Relaxed structures from a DFT study of B on Ge's site at the Lomer edge dislocation in Ge (Fd-3m)

They can include metastable forms and reference structures, such as a clean host or a free molecule. Learned potentials proposed many of the starting structures, and made any amorphous part.

The defect in the dipole's cell (BGe559, charge -1), relaxed in r2SCAN:
560
Lattice="19.962 -20.1924 -2.0262 19.9653 20.1924 1.9898 0 0 16.0607" pbc="T T T"
Ge 20.047 -18.042 -0.018
Ge 18.17 -16.555 -0.018
Ge 22.152 -16.596 -0.021
Ge 20.487 -12.273 -0.019
Ge 24.502 -12.272 -0.023
Ge 16.583 -12.213 -0.014
Ge 12.653 -12.086 -0.011
Ge 10.638 -10.762 -0.009
Ge 14.658 -10.765 -0.013
Ge 18.556 -10.794 -0.016
Ge 22.498 -10.822 -0.022
Ge 26.572 -10.848 -0.025
Ge 8.639 -6.773 -0.007
Ge 12.637 -6.771 -0.012
Ge 16.515 -6.607 -0.014
Ge 20.392 -6.491 -0.02
Ge 24.427 -6.451 -0.024
Ge 28.562 -6.306 -0.027
Ge 32.671 -6.307 -0.028
Ge 10.637 -5.476 -0.01
Ge 6.772 -5.269 -0.008
Ge 14.502 -5.264 -0.012
Ge 18.352 -5.056 -0.017
Ge 22.333 -5.033 -0.021
Ge 26.401 -4.956 -0.025
Ge 34.828 -4.962 -0.03
Ge 30.615 -4.776 -0.027
Ge 9.395 -1.312 -0.009
Ge 11.888 -1.308 -0.01
Ge 1.605 -0.76 0.003
Ge 5.628 -0.836 -0.003
Ge 15.653 -0.817 -0.015
Ge 19.685 -0.743 -0.017
Ge 23.725 -0.69 -0.02
Ge 37.495 -0.701 -0.034
Ge 27.828 -0.551 -0.024
Ge 33.388 -0.555 -0.032
Ge 19.686 -19.453 1.988
Ge 22.334 -15.161 1.987
Ge 18.353 -15.136 1.99
Ge 20.392 -13.702 1.988
Ge 24.424 -13.74 1.984
Ge 16.516 -13.585 1.994
Ge 10.621 -9.423 1.997
Ge 14.651 -9.424 1.994
Ge 18.554 -9.399 1.992
Ge 22.5 -9.369 1.986
Ge 26.578 -9.342 1.982
Ge 30.633 -9.331 1.98
Ge 8.595 -8.105 1.999
Ge 12.641 -8.104 1.996
Ge 16.579 -7.98 1.993
Ge 20.485 -7.92 1.989
Ge 24.504 -7.919 1.984
Ge 28.597 -7.826 1.981
Ge 10.642 -4.173 1.997
Ge 6.866 -3.907 1.999
Ge 14.418 -3.902 1.996
Ge 18.17 -3.638 1.99
Ge 22.153 -3.598 1.987
Ge 26.269 -3.492 1.983
Ge 34.954 -3.498 1.976
Ge 30.613 -3.238 1.979
Ge 8.868 -2.601 1.998
Ge 12.414 -2.598 1.997
Ge 5.177 -2.232 2.002
Ge 16.095 -2.216 1.992
Ge 20.047 -2.152 1.99
Ge 24.068 -2.109 1.987
Ge 37.155 -2.12 1.972
Ge 28.239 -1.967 1.983
Ge 32.983 -1.972 1.976
Ge 8.272 1.966 2.001
Ge 13.02 1.977 1.995
Ge 4.105 2.106 2.005
Ge 17.189 2.12 1.991
Ge 21.207 2.163 1.988
Ge 25.154 2.226 1.985
Ge 36.062 2.215 1.974
Ge 28.832 2.608 1.979
Ge 32.379 2.6 1.979
Ge 10.644 3.24 1.998
Ge 6.301 3.493 2.001
Ge 14.99 3.504 1.996
Ge 19.102 3.611 1.993
Ge 23.081 3.651 1.989
Ge 26.829 3.914 1.982
Ge 34.383 3.901 1.977
Ge 30.608 4.177 1.979
Ge 8.627 7.829 2
Ge 12.685 7.835 1.999
Ge 20.771 7.945 1.988
Ge 16.793 7.964 2.015
Ge 24.633 8.024 2.005
Ge 28.589 8.11 1.983
Ge 10.655 9.337 1.999
Ge 14.702 9.352 2.001
Ge 18.795 9.437 2.047
Ge 26.583 9.432 1.987
Ge 22.664 9.468 2.04
Ge 24.725 13.583 1.996
Ge 16.845 13.742 2.006
Ge 18.973 15.093 2.024
Ge 22.831 15.063 2.024
Ge 20.839 13.513 2.24
Ge 20.047 -18.044 3.996
Ge 18.171 -16.556 3.997
Ge 22.151 -16.596 3.994
Ge 20.487 -12.273 3.997
Ge 24.501 -12.272 3.991
Ge 16.583 -12.213 4.001
Ge 12.653 -12.087 4.003
Ge 10.638 -10.763 4.004
Ge 14.658 -10.765 4.001
Ge 18.556 -10.795 4
Ge 22.498 -10.822 3.993
Ge 26.572 -10.848 3.99
Ge 8.638 -6.773 4.005
Ge 12.637 -6.771 4.003
Ge 16.515 -6.608 4.001
Ge 20.392 -6.491 3.996
Ge 24.427 -6.451 3.991
Ge 28.562 -6.306 3.988
Ge 32.671 -6.307 3.984
Ge 10.637 -5.477 4.004
Ge 6.772 -5.269 4.006
Ge 14.502 -5.265 4.002
Ge 18.352 -5.057 3.998
Ge 22.333 -5.033 3.994
Ge 26.401 -4.956 3.99
Ge 34.828 -4.963 3.982
Ge 30.615 -4.776 3.986
Ge 9.395 -1.313 4.005
Ge 11.888 -1.308 4.005
Ge 1.605 -0.76 4.008
Ge 5.628 -0.836 4.009
Ge 15.653 -0.818 3.999
Ge 19.685 -0.743 3.997
Ge 23.725 -0.69 3.994
Ge 37.496 -0.701 3.977
Ge 27.828 -0.551 3.99
Ge 33.388 -0.555 3.983
Ge 7.857 0.55 4.009
Ge 13.423 0.559 4.002
Ge 3.757 0.686 4.012
Ge 17.528 0.7 3.998
Ge 21.568 0.753 3.995
Ge 25.6 0.828 3.993
Ge 35.62 0.817 3.982
Ge 29.359 1.318 3.987
Ge 31.852 1.312 3.987
Ge 10.65 4.778 4.006
Ge 6.437 4.956 4.009
Ge 14.865 4.969 4.002
Ge 18.927 5.049 3.998
Ge 22.895 5.071 3.994
Ge 26.739 5.278 3.989
Ge 34.469 5.264 3.985
Ge 30.607 5.479 3.987
Ge 8.596 6.308 4.007
Ge 12.702 6.312 4.004
Ge 16.837 6.469 4.001
Ge 20.862 6.515 3.997
Ge 24.729 6.626 3.991
Ge 28.609 6.777 3.989
Ge 32.606 6.774 3.985
Ge 26.541 10.774 3.99
Ge 14.747 10.859 4.003
Ge 19.012 11.004 3.999
Ge 22.466 10.976 3.993
Ge 24.591 12.2 3.991
Ge 16.849 12.264 4.001
B 20.78 12.261 3.995
Ge 12.709 12.365 4.004
Ge 23.08 16.518 3.995
Ge 19.101 16.576 3.998
Ge 21.21 18.017 3.995
Ge 20.839 13.514 5.754
Ge 22.664 9.468 5.945
Ge 19.685 -19.456 6.002
Ge 22.333 -15.162 6.003
Ge 18.353 -15.138 6.006
Ge 20.392 -13.703 6.004
Ge 24.424 -13.741 5.999
Ge 16.515 -13.586 6.009
Ge 10.64 -9.426 6.012
Ge 14.658 -9.424 6.009
Ge 18.557 -9.399 6.007
Ge 22.499 -9.369 6.001
Ge 26.572 -9.343 5.997
Ge 30.614 -9.333 5.994
Ge 8.625 -8.104 6.013
Ge 12.653 -8.103 6.011
Ge 16.584 -7.979 6.009
Ge 20.486 -7.919 6.004
Ge 24.501 -7.919 5.999
Ge 28.586 -7.826 5.996
Ge 10.64 -4.174 6.011
Ge 6.865 -3.909 6.012
Ge 14.417 -3.902 6.01
Ge 18.17 -3.638 6.005
Ge 22.153 -3.598 6.002
Ge 26.269 -3.492 5.997
Ge 34.958 -3.5 5.987
Ge 30.614 -3.239 5.993
Ge 8.866 -2.6 6.012
Ge 12.412 -2.599 6.012
Ge 5.166 -2.246 6.004
Ge 16.095 -2.217 6.007
Ge 20.046 -2.152 6.005
Ge 24.069 -2.109 6.002
Ge 37.17 -2.143 5.971
Ge 28.24 -1.967 5.998
Ge 32.985 -1.974 5.99
Ge 8.272 1.966 6.016
Ge 13.019 1.977 6.009
Ge 4.104 2.106 6.019
Ge 17.189 2.119 6.005
Ge 21.207 2.162 6.002
Ge 25.154 2.226 5.999
Ge 36.062 2.216 5.989
Ge 28.832 2.608 5.995
Ge 32.379 2.599 5.994
Ge 10.644 3.24 6.013
Ge 6.301 3.493 6.016
Ge 14.99 3.504 6.008
Ge 19.102 3.611 6.004
Ge 23.081 3.651 6
Ge 26.829 3.914 5.995
Ge 34.383 3.901 5.993
Ge 30.608 4.177 5.994
Ge 8.627 7.829 6.014
Ge 12.685 7.834 6.01
Ge 20.771 7.945 6.004
Ge 16.793 7.964 5.987
Ge 24.633 8.024 5.978
Ge 28.589 8.11 5.995
Ge 10.655 9.337 6.012
Ge 14.702 9.352 6.005
Ge 18.795 9.438 5.951
Ge 26.583 9.432 5.994
Ge 24.725 13.583 5.986
Ge 16.845 13.742 5.997
Ge 18.973 15.093 5.971
Ge 22.831 15.064 5.965
Ge 20.764 12.287 7.93
Ge 20.047 -18.048 8.012
Ge 18.171 -16.56 8.012
Ge 22.151 -16.599 8.009
Ge 20.487 -12.274 8.011
Ge 24.5 -12.273 8.007
Ge 16.584 -12.214 8.016
Ge 12.655 -12.088 8.018
Ge 10.641 -10.763 8.019
Ge 14.659 -10.766 8.016
Ge 18.557 -10.795 8.014
Ge 22.497 -10.822 8.008
Ge 26.569 -10.848 8.005
Ge 8.644 -6.773 8.022
Ge 12.639 -6.771 8.018
Ge 16.516 -6.607 8.016
Ge 20.392 -6.491 8.011
Ge 24.427 -6.451 8.007
Ge 28.56 -6.306 8.003
Ge 32.665 -6.308 8
Ge 10.64 -5.474 8.02
Ge 6.777 -5.269 8.021
Ge 14.503 -5.263 8.018
Ge 18.352 -5.056 8.013
Ge 22.333 -5.032 8.01
Ge 26.4 -4.955 8.006
Ge 34.824 -4.96 7.997
Ge 30.612 -4.775 8.002
Ge 9.394 -1.314 8.02
Ge 11.887 -1.308 8.019
Ge 1.605 -0.762 8.024
Ge 5.621 -0.843 8.016
Ge 15.653 -0.818 8.014
Ge 19.685 -0.743 8.012
Ge 23.725 -0.69 8.009
Ge 37.502 -0.716 7.984
Ge 27.828 -0.551 8.005
Ge 33.389 -0.557 7.997
Ge 7.853 0.546 8.021
Ge 13.423 0.558 8.016
Ge 3.757 0.686 8.026
Ge 17.528 0.7 8.012
Ge 21.568 0.753 8.009
Ge 25.6 0.828 8.007
Ge 35.626 0.807 7.99
Ge 29.36 1.317 8.002
Ge 31.853 1.31 8.001
Ge 10.65 4.777 8.02
Ge 6.436 4.956 8.024
Ge 14.87 4.977 8.009
Ge 18.924 5.047 8.01
Ge 22.897 5.069 8.007
Ge 26.73 5.287 7.996
Ge 34.469 5.261 8.002
Ge 30.605 5.48 8.001
Ge 8.595 6.308 8.021
Ge 12.703 6.314 8.017
Ge 16.844 6.482 7.999
Ge 20.862 6.507 8.005
Ge 24.717 6.64 7.987
Ge 28.607 6.778 8.002
Ge 32.605 6.773 8
Ge 18.772 10.821 8.004
Ge 22.68 10.794 7.997
Ge 26.583 10.771 8.003
Ge 14.697 10.854 8.015
Ge 24.655 12.213 7.997
Ge 16.768 12.273 8.006
Ge 12.679 12.366 8.018
Ge 19.125 16.547 7.983
Ge 23.056 16.502 7.974
Ge 21.207 18.022 8.004
Ge 19.685 -19.456 10.023
Ge 22.333 -15.162 10.017
Ge 18.354 -15.138 10.02
Ge 20.392 -13.703 10.018
Ge 24.423 -13.741 10.014
Ge 16.516 -13.587 10.023
Ge 10.642 -9.427 10.027
Ge 14.659 -9.425 10.024
Ge 18.557 -9.399 10.022
Ge 22.498 -9.369 10.016
Ge 26.571 -9.343 10.013
Ge 30.612 -9.333 10.01
Ge 8.628 -8.104 10.029
Ge 12.654 -8.102 10.026
Ge 16.584 -7.979 10.024
Ge 20.486 -7.919 10.019
Ge 24.5 -7.919 10.014
Ge 28.584 -7.826 10.011
Ge 10.643 -4.172 10.028
Ge 6.866 -3.909 10.03
Ge 14.418 -3.901 10.026
Ge 18.17 -3.637 10.021
Ge 22.153 -3.597 10.017
Ge 26.269 -3.491 10.013
Ge 34.954 -3.5 10.007
Ge 30.612 -3.238 10.01
Ge 8.867 -2.601 10.028
Ge 12.414 -2.596 10.028
Ge 5.182 -2.23 10.033
Ge 16.096 -2.215 10.023
Ge 20.047 -2.151 10.021
Ge 24.068 -2.107 10.017
Ge 37.155 -2.121 10.002
Ge 28.239 -1.966 10.014
Ge 32.983 -1.972 10.006
Ge 8.267 1.962 10.031
Ge 13.021 1.979 10.021
Ge 4.104 2.103 10.035
Ge 17.188 2.119 10.019
Ge 21.207 2.163 10.016
Ge 25.155 2.226 10.014
Ge 36.066 2.203 10.004
Ge 28.83 2.611 10.006
Ge 32.378 2.599 10.009
Ge 10.643 3.238 10.027
Ge 6.3 3.492 10.031
Ge 14.992 3.508 10.02
Ge 19.101 3.611 10.018
Ge 23.083 3.651 10.015
Ge 26.826 3.919 10.005
Ge 34.387 3.893 10.007
Ge 30.609 4.178 10.008
Ge 8.623 7.828 10.03
Ge 12.677 7.831 10.026
Ge 16.761 7.928 10.022
Ge 20.767 7.926 10.018
Ge 24.66 7.988 10.012
Ge 28.592 8.108 10.011
Ge 10.648 9.337 10.028
Ge 14.689 9.349 10.023
Ge 18.759 9.379 10.017
Ge 22.691 9.41 10.011
Ge 26.588 9.431 10.011
Ge 24.731 13.578 10.008
Ge 16.835 13.734 10.019
Ge 20.859 13.684 9.983
Ge 22.89 15.125 10.009
Ge 18.926 15.151 10.015
Ge 20.047 -18.044 12.029
Ge 18.17 -16.556 12.028
Ge 22.151 -16.596 12.025
Ge 20.487 -12.274 12.026
Ge 24.5 -12.273 12.022
Ge 16.584 -12.214 12.031
Ge 12.656 -12.089 12.033
Ge 10.642 -10.764 12.035
Ge 14.659 -10.766 12.031
Ge 18.557 -10.795 12.029
Ge 22.497 -10.822 12.023
Ge 26.569 -10.848 12.02
Ge 8.644 -6.774 12.038
Ge 12.639 -6.771 12.034
Ge 16.516 -6.607 12.031
Ge 20.392 -6.491 12.026
Ge 24.427 -6.451 12.022
Ge 28.56 -6.306 12.019
Ge 32.665 -6.308 12.017
Ge 10.64 -5.475 12.036
Ge 6.777 -5.269 12.038
Ge 14.503 -5.263 12.033
Ge 18.352 -5.056 12.028
Ge 22.333 -5.033 12.025
Ge 26.4 -4.955 12.021
Ge 34.824 -4.96 12.016
Ge 30.612 -4.775 12.018
Ge 9.395 -1.312 12.036
Ge 11.889 -1.305 12.035
Ge 1.605 -0.761 12.048
Ge 15.653 -0.817 12.03
Ge 19.685 -0.741 12.028
Ge 23.726 -0.688 12.025
Ge 37.501 -0.716 12.021
Ge 33.386 -0.555 12.015
Ge 27.828 -0.549 12.021
Ge 7.853 0.547 12.042
Ge 13.425 0.563 12.032
Ge 3.757 0.686 12.045
Ge 17.528 0.702 12.028
Ge 21.568 0.756 12.025
Ge 25.601 0.83 12.023
Ge 35.625 0.808 12.018
Ge 29.354 1.323 12.017
Ge 31.85 1.312 12.017
Ge 10.648 4.776 12.036
Ge 6.436 4.955 12.039
Ge 14.86 4.964 12.032
Ge 18.922 5.041 12.028
Ge 22.898 5.064 12.024
Ge 26.742 5.273 12.019
Ge 34.47 5.261 12.013
Ge 30.607 5.479 12.017
Ge 8.594 6.308 12.037
Ge 12.699 6.311 12.034
Ge 16.83 6.461 12.031
Ge 20.861 6.501 12.027
Ge 24.732 6.618 12.021
Ge 28.609 6.777 12.019
Ge 32.607 6.772 12.014
Ge 18.761 10.823 12.03
Ge 22.692 10.796 12.023
Ge 26.589 10.768 12.021
Ge 14.691 10.85 12.033
Ge 24.664 12.215 12.021
Ge 16.759 12.274 12.031
Ge 20.767 12.277 12.026
Ge 12.676 12.367 12.035
Ge 23.077 16.536 12.025
Ge 19.106 16.579 12.028
Ge 21.206 18.029 12.026
Ge 5.621 -0.843 12.05
Ge 19.686 -19.453 14.037
Ge 22.333 -15.16 14.033
Ge 18.353 -15.136 14.036
Ge 20.392 -13.702 14.034
Ge 24.424 -13.74 14.03
Ge 16.515 -13.585 14.039
Ge 10.64 -9.427 14.043
Ge 14.659 -9.425 14.039
Ge 18.557 -9.399 14.037
Ge 22.498 -9.369 14.031
Ge 26.572 -9.343 14.028
Ge 30.614 -9.333 14.026
Ge 8.625 -8.104 14.045
Ge 12.653 -8.103 14.041
Ge 16.584 -7.979 14.039
Ge 20.486 -7.92 14.034
Ge 24.501 -7.919 14.03
Ge 28.586 -7.826 14.027
Ge 10.64 -4.173 14.044
Ge 6.866 -3.909 14.047
Ge 14.417 -3.901 14.041
Ge 18.17 -3.638 14.036
Ge 22.153 -3.597 14.032
Ge 26.269 -3.491 14.028
Ge 34.957 -3.5 14.026
Ge 30.614 -3.239 14.026
Ge 8.866 -2.6 14.043
Ge 12.413 -2.597 14.042
Ge 16.095 -2.216 14.038
Ge 20.046 -2.151 14.035
Ge 24.069 -2.108 14.032
Ge 37.17 -2.143 14.033
Ge 28.24 -1.966 14.028
Ge 32.985 -1.973 14.022
Ge 8.272 1.966 14.047
Ge 13.021 1.98 14.043
Ge 17.188 2.12 14.038
Ge 21.207 2.164 14.034
Ge 25.155 2.226 14.032
Ge 36.061 2.216 14.02
Ge 28.829 2.612 14.029
Ge 32.378 2.6 14.025
Ge 10.645 3.241 14.045
Ge 6.301 3.493 14.047
Ge 14.993 3.508 14.046
Ge 19.101 3.611 14.039
Ge 23.083 3.651 14.035
Ge 26.825 3.919 14.033
Ge 34.383 3.902 14.023
Ge 30.608 4.178 14.025
Ge 8.623 7.828 14.045
Ge 12.677 7.831 14.043
Ge 16.761 7.928 14.04
Ge 20.767 7.926 14.035
Ge 24.661 7.988 14.031
Ge 28.593 8.107 14.027
Ge 10.648 9.337 14.044
Ge 14.689 9.349 14.043
Ge 18.759 9.379 14.042
Ge 22.691 9.41 14.035
Ge 26.588 9.43 14.03
Ge 24.731 13.578 14.034
Ge 16.835 13.734 14.044
Ge 22.89 15.125 14.04
Ge 18.926 15.151 14.041
Ge 5.166 -2.247 14.062
Ge 4.104 2.106 14.052
Ge 20.859 13.685 14.071
Ge 13.424 0.559 16.048
Ge 17.528 0.7 16.045
Ge 21.568 0.753 16.041
Ge 25.6 0.828 16.039
Ge 35.62 0.817 16.026
Ge 29.359 1.318 16.033
Ge 31.852 1.312 16.032
Ge 18.924 5.047 16.046
Ge 22.897 5.069 16.042
Ge 26.73 5.287 16.043
Ge 34.468 5.264 16.031
Ge 30.605 5.48 16.033
Ge 20.862 6.507 16.049
Ge 28.607 6.779 16.036
Ge 32.604 6.775 16.031
Ge 22.681 10.794 16.049
Ge 26.584 10.77 16.038
Ge 24.656 12.213 16.046
Ge 21.207 18.022 16.047
Ge 7.857 0.55 16.054
Ge 3.757 0.686 16.059
Ge 10.651 4.778 16.053
Ge 6.437 4.957 16.055
Ge 14.87 4.977 16.056
Ge 8.596 6.309 16.053
Ge 12.703 6.314 16.053
Ge 16.844 6.482 16.063
Ge 24.717 6.64 16.055
Ge 18.772 10.821 16.055
Ge 14.697 10.854 16.052
Ge 16.769 12.273 16.057
Ge 20.764 12.287 16.121
Ge 12.679 12.366 16.051
Ge 19.125 16.547 16.073
Ge 23.056 16.502 16.076
